Relaxed crystal structures

Ti4AlB5 (Cmcm), relaxed in LDA:
{"group": "Cmcm", "cell": {"a": 3.212, "b": 40.992, "c": 3.002}, "sites": [["Al", "4c", 0, 0.8688, 0.25], ["Ti", "4c", 0, 0.4683, 0.25], ["Ti", "4c", 0, 0.5927, 0.25], ["Ti", "4c", 0, 0.6702, 0.25], ["Ti", "4c", 0, 0.2714, 0.25], ["B", "4c", 0, 0.0105, 0.25], ["B", "4c", 0, 0.0529, 0.25], ["B", "4c", 0, 0.9258, 0.25], ["B", "4c", 0, 0.8117, 0.25], ["B", "4c", 0, 0.2109, 0.25]]}
